Relaxed crystal structures

Ba6PtTi5O18 (P3m1), relaxed in r2SCAN:
{"group": "P3m1", "cell": {"a": 5.732, "c": 14.091}, "sites": [["Ba", "1a", 0, 0, 0], ["Ba", "1a", 0, 0, 0.3074], ["Ba", "1b", "1/3", "2/3", 0.1535], ["Ba", "1b", "1/3", "2/3", 0.6533], ["Ba", "1c", "2/3", "1/3", 0.4965], ["Ba", "1c", "2/3", "1/3", 0.8077], ["Pt", "1a", 0, 0, 0.7487], ["Ti", "1a", 0, 0, 0.5526], ["Ti", "1b", "1/3", "2/3", 0.3987], ["Ti", "1b", "1/3", "2/3", 0.9012], ["Ti", "1c", "2/3", "1/3", 0.0541], ["Ti", "1c", "2/3", "1/3", 0.2448], ["O", "3d", 0.1664, 0.8336, 0.4882], ["O", "3d", 0.1707, 0.8293, 0.8313], ["O", "3d", 0.4973, 0.5027, 0.3281], ["O", "3d", 0.5, 0.5, 0.9908], ["O", "3d", 0.8161, 0.1839, 0.1596], ["O", "3d", 0.8487, 0.1513, 0.6566]]}

Ba24Pt3Ti20O69(CO3) (P3m1), relaxed in r2SCAN:
{"group": "P3m1", "cell": {"a": 11.48, "c": 14.212}, "sites": [["Ba", "1a", 0, 0, 0], ["Ba", "1a", 0, 0, 0.3157], ["Ba", "1b", "1/3", "2/3", 0.156], ["Ba", "1b", "1/3", "2/3", 0.6597], ["Ba", "1c", "2/3", "1/3", 0.5157], ["Ba", "1c", "2/3", "1/3", 0.8302], ["Ba", "3d", 0.1664, 0.8336, 0.8128], ["Ba", "3d", 0.1669, 0.8331, 0.5041], ["Ba", "3d", 0.4963, 0.5037, 0.3201], ["Ba", "3d", 0.504, 0.496, 0.0008], ["Ba", "3d", 0.8331, 0.1669, 0.6603], ["Ba", "3d", 0.8374, 0.1626, 0.1549], ["Pt", "3d", 0.1671, 0.8329, 0.0629], ["Ti", "1a", 0, 0, 0.5691], ["Ti", "1a", 0, 0, 0.757], ["Ti", "1b", "1/3", "2/3", 0.4132], ["Ti", "1b", "1/3", "2/3", 0.9111], ["Ti", "1c", "2/3", "1/3", 0.2803], ["Ti", "3d", 0.1666, 0.8334, 0.2581], ["Ti", "3d", 0.4992, 0.5008, 0.5687], ["Ti", "3d", 0.5003, 0.4997, 0.7582], ["Ti", "3d", 0.8338, 0.1662, 0.9116], ["Ti", "3d", 0.8356, 0.1644, 0.4159], ["C", "1c", "2/3", "1/3", 0.1298], ["O", "3d", 0.0753, 0.9247, 0.648], ["O", "3d", 0.0912, 0.9088, 0.1542], ["O", "3d", 0.2498, 0.7502, 0.3227], ["O", "3d", 0.2521, 0.7479, 0.98], ["O", "3d", 0.4153, 0.5847, 0.4818], ["O", "3d", 0.4167, 0.5833, 0.8201], ["O", "3d", 0.574, 0.426, 0.6516], ["O", "3d", 0.6023, 0.3977, 0.1429], ["O", "3d", 0.7504, 0.2496, 0.3235], ["O", "3d", 0.7587, 0.2413, 0.9766], ["O", "3d", 0.9157, 0.0843, 0.4815], ["O", "3d", 0.9176, 0.0824, 0.816], ["O", "6e", 0.0004, 0.2504, 0.3221], ["O", "6e", 0.0759, 0.4258, 0.6501], ["O", "6e", 0.0895, 0.4087, 0.1551], ["O", "6e", 0.2475, 0.0001, 0.9793], ["O", "6e", 0.4147, 0.0849, 0.4825], ["O", "6e", 0.4158, 0.0813, 0.8193]]}

Ba24Pt3Ti20SiO72 (P3m1), relaxed in r2SCAN:
{"group": "P3m1", "cell": {"a": 11.443, "c": 14.021}, "sites": [["Ba", "1a", 0, 0, 0], ["Ba", "1a", 0, 0, 0.3095], ["Ba", "1b", "1/3", "2/3", 0.154], ["Ba", "1b", "1/3", "2/3", 0.6538], ["Ba", "1c", "2/3", "1/3", 0.4959], ["Ba", "1c", "2/3", "1/3", 0.8072], ["Ba", "3d", 0.1662, 0.8338, 0.8084], ["Ba", "3d", 0.1668, 0.8332, 0.5004], ["Ba", "3d", 0.5012, 0.4988, 0.3083], ["Ba", "3d", 0.5007, 0.4993, 1], ["Ba", "3d", 0.8319, 0.1681, 0.1527], ["Ba", "3d", 0.8332, 0.1668, 0.6544], ["Pt", "3d", 0.1667, 0.8333, 0.0589], ["Ti", "1a", 0, 0, 0.5639], ["Ti", "1a", 0, 0, 0.7559], ["Ti", "1b", "1/3", "2/3", 0.4086], ["Ti", "1b", "1/3", "2/3", 0.9065], ["Ti", "1c", "2/3", "1/3", 0.2451], ["Ti", "3d", 0.1667, 0.8333, 0.2549], ["Ti", "3d", 0.4997, 0.5003, 0.7527], ["Ti", "3d", 0.5009, 0.4991, 0.5612], ["Ti", "3d", 0.8298, 0.1702, 0.908], ["Ti", "3d", 0.8338, 0.1662, 0.4071], ["Si", "1c", "2/3", "1/3", 0.0572], ["O", "3d", 0.0748, 0.9252, 0.6488], ["O", "3d", 0.0909, 0.9091, 0.1513], ["O", "3d", 0.2499, 0.7501, 0.3197], ["O", "3d", 0.252, 0.748, 0.9762], ["O", "3d", 0.4154, 0.5846, 0.4801], ["O", "3d", 0.4168, 0.5832, 0.8166], ["O", "3d", 0.5751, 0.4249, 0.6475], ["O", "3d", 0.5953, 0.4047, 0.1379], ["O", "3d", 0.7446, 0.2554, 0.9815], ["O", "3d", 0.7501, 0.2499, 0.3135], ["O", "3d", 0.9149, 0.0851, 0.4796], ["O", "3d", 0.9163, 0.0837, 0.8187], ["O", "6e", 0.0002, 0.2499, 0.3197], ["O", "6e", 0.0734, 0.4244, 0.6489], ["O", "6e", 0.0909, 0.4092, 0.1513], ["O", "6e", 0.2562, 0.0069, 0.9781], ["O", "6e", 0.4167, 0.0854, 0.4784], ["O", "6e", 0.4182, 0.0853, 0.8185]]}

Ba8PtTi7O24 (P3m1), no spin, relaxed in r2SCAN:
{"group": "P3m1", "cell": {"a": 11.464, "c": 14.066}, "sites": [["Ba", "1a", 0, 0, 0], ["Ba", "1a", 0, 0, 0.3108], ["Ba", "1b", "1/3", "2/3", 0.1546], ["Ba", "1b", "1/3", "2/3", 0.654], ["Ba", "1c", "2/3", "1/3", 0.4992], ["Ba", "1c", "2/3", "1/3", 0.807], ["Ba", "3d", 0.1665, 0.8335, 0.8074], ["Ba", "3d", 0.1667, 0.8333, 0.5002], ["Ba", "3d", 0.5008, 0.4992, 0.3095], ["Ba", "3d", 0.4993, 0.5007, 0.9998], ["Ba", "3d", 0.8331, 0.1669, 0.1542], ["Ba", "3d", 0.8333, 0.1667, 0.6541], ["Pt", "3d", 0.1666, 0.8334, 0.0589], ["Ti", "1a", 0, 0, 0.5627], ["Ti", "1a", 0, 0, 0.7537], ["Ti", "1b", "1/3", "2/3", 0.4089], ["Ti", "1b", "1/3", "2/3", 0.9061], ["Ti", "1c", "2/3", "1/3", 0.2522], ["Ti", "3d", 0.1667, 0.8333, 0.2552], ["Ti", "3d", 0.5001, 0.4999, 0.7534], ["Ti", "3d", 0.5001, 0.4999, 0.5623], ["Ti", "3d", 0.8329, 0.1671, 0.9069], ["Ti", "3d", 0.8333, 0.1667, 0.4085], ["Ti", "1c", "2/3", "1/3", 0.0603], ["O", "3d", 0.0748, 0.9252, 0.6478], ["O", "3d", 0.091, 0.909, 0.1511], ["O", "3d", 0.2499, 0.7501, 0.3196], ["O", "3d", 0.252, 0.748, 0.9762], ["O", "3d", 0.4153, 0.5847, 0.4801], ["O", "3d", 0.4167, 0.5833, 0.8169], ["O", "3d", 0.5748, 0.4252, 0.6482], ["O", "3d", 0.592, 0.408, 0.1486], ["O", "3d", 0.7508, 0.2492, 0.9794], ["O", "3d", 0.75, 0.25, 0.318], ["O", "3d", 0.9152, 0.0848, 0.4793], ["O", "3d", 0.9167, 0.0833, 0.8167], ["O", "6e", 0.0004, 0.2502, 0.3195], ["O", "6e", 0.0742, 0.425, 0.6485], ["O", "6e", 0.0912, 0.409, 0.151], ["O", "6e", 0.2529, 0.0047, 0.9768], ["O", "6e", 0.4157, 0.085, 0.4795], ["O", "6e", 0.4174, 0.0841, 0.8178]]}

Ba24Pt3Ti20GeO72 (P3m1), relaxed in r2SCAN:
{"group": "P3m1", "cell": {"a": 11.454, "c": 14.044}, "sites": [["Ba", "1a", 0, 0, 0], ["Ba", "1a", 0, 0, 0.3099], ["Ba", "1b", "1/3", "2/3", 0.154], ["Ba", "1b", "1/3", "2/3", 0.6536], ["Ba", "1c", "2/3", "1/3", 0.4974], ["Ba", "1c", "2/3", "1/3", 0.8065], ["Ba", "3d", 0.1667, 0.8333, 0.5], ["Ba", "3d", 0.1666, 0.8334, 0.8074], ["Ba", "3d", 0.5001, 0.4999, 0.9999], ["Ba", "3d", 0.5011, 0.4989, 0.3084], ["Ba", "3d", 0.8323, 0.1677, 0.1533], ["Ba", "3d", 0.8332, 0.1668, 0.6537], ["Pt", "3d", 0.1666, 0.8334, 0.0586], ["Ti", "1a", 0, 0, 0.5624], ["Ti", "1a", 0, 0, 0.7539], ["Ti", "1b", "1/3", "2/3", 0.4084], ["Ti", "1b", "1/3", "2/3", 0.9061], ["Ti", "1c", "2/3", "1/3", 0.2487], ["Ti", "3d", 0.1667, 0.8333, 0.2548], ["Ti", "3d", 0.5004, 0.4996, 0.5614], ["Ti", "3d", 0.4999, 0.5001, 0.7527], ["Ti", "3d", 0.832, 0.168, 0.9065], ["Ti", "3d", 0.8333, 0.1667, 0.4075], ["Ge", "1c", "2/3", "1/3", 0.057], ["O", "3d", 0.0747, 0.9253, 0.6486], ["O", "3d", 0.091, 0.909, 0.1509], ["O", "3d", 0.2499, 0.7501, 0.3194], ["O", "3d", 0.252, 0.748, 0.976], ["O", "3d", 0.4153, 0.5847, 0.4798], ["O", "3d", 0.4167, 0.5833, 0.8164], ["O", "3d", 0.5749, 0.4251, 0.6477], ["O", "3d", 0.5926, 0.4074, 0.1449], ["O", "3d", 0.7479, 0.2521, 0.9798], ["O", "3d", 0.7501, 0.2499, 0.3164], ["O", "3d", 0.9152, 0.0848, 0.4796], ["O", "3d", 0.9164, 0.0836, 0.8178], ["O", "6e", 0.0002, 0.25, 0.3195], ["O", "6e", 0.0739, 0.4248, 0.6484], ["O", "6e", 0.0912, 0.4091, 0.1509], ["O", "6e", 0.2544, 0.0058, 0.977], ["O", "6e", 0.416, 0.0851, 0.4789], ["O", "6e", 0.4175, 0.0846, 0.8177]]}

Ba24Pt3Ti20SnO72 (P3m1), relaxed in r2SCAN:
{"group": "P3m1", "cell": {"a": 11.475, "c": 14.09}, "sites": [["Ba", "1a", 0, 0, 0], ["Ba", "1a", 0, 0, 0.311], ["Ba", "1b", "1/3", "2/3", 0.1549], ["Ba", "1b", "1/3", "2/3", 0.6537], ["Ba", "1c", "2/3", "1/3", 0.4999], ["Ba", "1c", "2/3", "1/3", 0.8034], ["Ba", "3d", 0.1666, 0.8334, 0.4997], ["Ba", "3d", 0.1668, 0.8332, 0.8063], ["Ba", "3d", 0.4979, 0.5021, 0.9999], ["Ba", "3d", 0.5008, 0.4992, 0.3092], ["Ba", "3d", 0.8335, 0.1665, 0.1552], ["Ba", "3d", 0.8335, 0.1665, 0.6532], ["Pt", "3d", 0.1664, 0.8336, 0.0584], ["Ti", "1a", 0, 0, 0.5606], ["Ti", "1a", 0, 0, 0.7513], ["Ti", "1b", "1/3", "2/3", 0.4087], ["Ti", "1b", "1/3", "2/3", 0.9054], ["Ti", "1c", "2/3", "1/3", 0.2549], ["Ti", "3d", 0.1667, 0.8333, 0.2551], ["Ti", "3d", 0.4996, 0.5004, 0.5623], ["Ti", "3d", 0.5002, 0.4998, 0.7532], ["Ti", "3d", 0.8326, 0.1674, 0.4086], ["Ti", "3d", 0.8349, 0.1651, 0.905], ["Sn", "1c", "2/3", "1/3", 0.0571], ["O", "3d", 0.0745, 0.9255, 0.6479], ["O", "3d", 0.091, 0.909, 0.1507], ["O", "3d", 0.2499, 0.7501, 0.3193], ["O", "3d", 0.252, 0.748, 0.976], ["O", "3d", 0.4152, 0.5848, 0.4798], ["O", "3d", 0.4166, 0.5834, 0.8167], ["O", "3d", 0.5746, 0.4254, 0.6481], ["O", "3d", 0.5893, 0.4107, 0.155], ["O", "3d", 0.75, 0.25, 0.3213], ["O", "3d", 0.7526, 0.2474, 0.977], ["O", "3d", 0.9155, 0.0845, 0.4795], ["O", "3d", 0.9166, 0.0834, 0.8161], ["O", "6e", 0.0004, 0.2501, 0.3193], ["O", "6e", 0.0748, 0.4255, 0.6481], ["O", "6e", 0.0916, 0.4088, 0.1505], ["O", "6e", 0.2517, 0.0042, 0.9756], ["O", "6e", 0.4148, 0.0844, 0.48], ["O", "6e", 0.4166, 0.0834, 0.8166]]}

Ba24Pt3HfTi20O72 (P3m1), relaxed in r2SCAN:
{"group": "P3m1", "cell": {"a": 11.481, "c": 14.094}, "sites": [["Ba", "1a", 0, 0, 0], ["Ba", "1a", 0, 0, 0.302], ["Ba", "1b", "1/3", "2/3", 0.1481], ["Ba", "1b", "1/3", "2/3", 0.6465], ["Ba", "1c", "2/3", "1/3", 0.4903], ["Ba", "1c", "2/3", "1/3", 0.8019], ["Ba", "3d", 0.1658, 0.8342, 0.4924], ["Ba", "3d", 0.1697, 0.8303, 0.8023], ["Ba", "3d", 0.5002, 0.4998, 0.3021], ["Ba", "3d", 0.5, 0.5, 0.9959], ["Ba", "3d", 0.8329, 0.1671, 0.1487], ["Ba", "3d", 0.8328, 0.1672, 0.6462], ["Pt", "3d", 0.5002, 0.4998, 0.7434], ["Hf", "1a", 0, 0, 0.7454], ["Ti", "1a", 0, 0, 0.5474], ["Ti", "1b", "1/3", "2/3", 0.3929], ["Ti", "1b", "1/3", "2/3", 0.8967], ["Ti", "1c", "2/3", "1/3", 0.0513], ["Ti", "1c", "2/3", "1/3", 0.242], ["Ti", "3d", 0.1664, 0.8336, 0.0485], ["Ti", "3d", 0.1671, 0.8329, 0.2394], ["Ti", "3d", 0.4999, 0.5001, 0.5466], ["Ti", "3d", 0.8312, 0.1688, 0.8968], ["Ti", "3d", 0.8345, 0.1655, 0.3932], ["O", "3d", 0.0768, 0.9232, 0.6453], ["O", "3d", 0.0921, 0.9079, 0.1535], ["O", "3d", 0.25, 0.75, 0.9848], ["O", "3d", 0.2515, 0.7485, 0.3217], ["O", "3d", 0.4146, 0.5854, 0.8258], ["O", "3d", 0.4168, 0.5832, 0.4824], ["O", "3d", 0.5756, 0.4244, 0.6511], ["O", "3d", 0.5921, 0.4079, 0.1543], ["O", "3d", 0.7499, 0.2501, 0.9864], ["O", "3d", 0.7511, 0.2489, 0.3224], ["O", "3d", 0.9128, 0.0872, 0.8238], ["O", "3d", 0.9163, 0.0837, 0.4796], ["O", "6e", 0, 0.2499, 0.9848], ["O", "6e", 0.0754, 0.4249, 0.6513], ["O", "6e", 0.0922, 0.4081, 0.1535], ["O", "6e", 0.252, 0.0029, 0.3214], ["O", "6e", 0.4157, 0.0861, 0.8263], ["O", "6e", 0.417, 0.0831, 0.4824]]}

Ba24Pt3ZrTi20O72 (P3m1), relaxed in r2SCAN:
{"group": "P3m1", "cell": {"a": 11.483, "c": 14.101}, "sites": [["Ba", "1a", 0, 0, 0], ["Ba", "1a", 0, 0, 0.3016], ["Ba", "1b", "1/3", "2/3", 0.1479], ["Ba", "1b", "1/3", "2/3", 0.6463], ["Ba", "1c", "2/3", "1/3", 0.49], ["Ba", "1c", "2/3", "1/3", 0.8017], ["Ba", "3d", 0.1659, 0.8341, 0.4918], ["Ba", "3d", 0.1699, 0.8301, 0.8022], ["Ba", "3d", 0.5002, 0.4998, 0.3019], ["Ba", "3d", 0.4999, 0.5001, 0.9958], ["Ba", "3d", 0.8329, 0.1671, 0.1485], ["Ba", "3d", 0.8326, 0.1674, 0.6458], ["Pt", "3d", 0.5003, 0.4997, 0.7432], ["Zr", "1a", 0, 0, 0.7451], ["Ti", "1a", 0, 0, 0.5468], ["Ti", "1b", "1/3", "2/3", 0.3926], ["Ti", "1b", "1/3", "2/3", 0.8965], ["Ti", "1c", "2/3", "1/3", 0.0515], ["Ti", "1c", "2/3", "1/3", 0.2421], ["Ti", "3d", 0.1664, 0.8336, 0.0482], ["Ti", "3d", 0.1671, 0.8329, 0.239], ["Ti", "3d", 0.4999, 0.5001, 0.5463], ["Ti", "3d", 0.8308, 0.1692, 0.8968], ["Ti", "3d", 0.8346, 0.1654, 0.3929], ["O", "3d", 0.0769, 0.9231, 0.6439], ["O", "3d", 0.0921, 0.9079, 0.1532], ["O", "3d", 0.25, 0.75, 0.9845], ["O", "3d", 0.2516, 0.7484, 0.3215], ["O", "3d", 0.4146, 0.5854, 0.8256], ["O", "3d", 0.4168, 0.5832, 0.4822], ["O", "3d", 0.5756, 0.4244, 0.6509], ["O", "3d", 0.5921, 0.4079, 0.1542], ["O", "3d", 0.7499, 0.2501, 0.9864], ["O", "3d", 0.751, 0.249, 0.3222], ["O", "3d", 0.9122, 0.0878, 0.8238], ["O", "3d", 0.9163, 0.0837, 0.4789], ["O", "6e", 0, 0.25, 0.9847], ["O", "6e", 0.0754, 0.4249, 0.6512], ["O", "6e", 0.0923, 0.4082, 0.1533], ["O", "6e", 0.2521, 0.003, 0.321], ["O", "6e", 0.4161, 0.0863, 0.8263], ["O", "6e", 0.417, 0.083, 0.4822]]}

Ba6PtTi5O18 (P3m1), relaxed in HSEsol:
{"group": "P3m1", "cell": {"a": 5.66, "c": 13.908}, "sites": [["Ba", "1a", 0, 0, 0], ["Ba", "1a", 0, 0, 0.3064], ["Ba", "1b", "1/3", "2/3", 0.1532], ["Ba", "1b", "1/3", "2/3", 0.6536], ["Ba", "1c", "2/3", "1/3", 0.4974], ["Ba", "1c", "2/3", "1/3", 0.8077], ["Pt", "1a", 0, 0, 0.7485], ["Ti", "1a", 0, 0, 0.5528], ["Ti", "1b", "1/3", "2/3", 0.3993], ["Ti", "1b", "1/3", "2/3", 0.9014], ["Ti", "1c", "2/3", "1/3", 0.0546], ["Ti", "1c", "2/3", "1/3", 0.2459], ["O", "3d", 0.1668, 0.8332, 0.4877], ["O", "3d", 0.1705, 0.8295, 0.8306], ["O", "3d", 0.4976, 0.5024, 0.3276], ["O", "3d", 0.4996, 0.5004, 0.9902], ["O", "3d", 0.816, 0.184, 0.1589], ["O", "3d", 0.8488, 0.1512, 0.656]]}
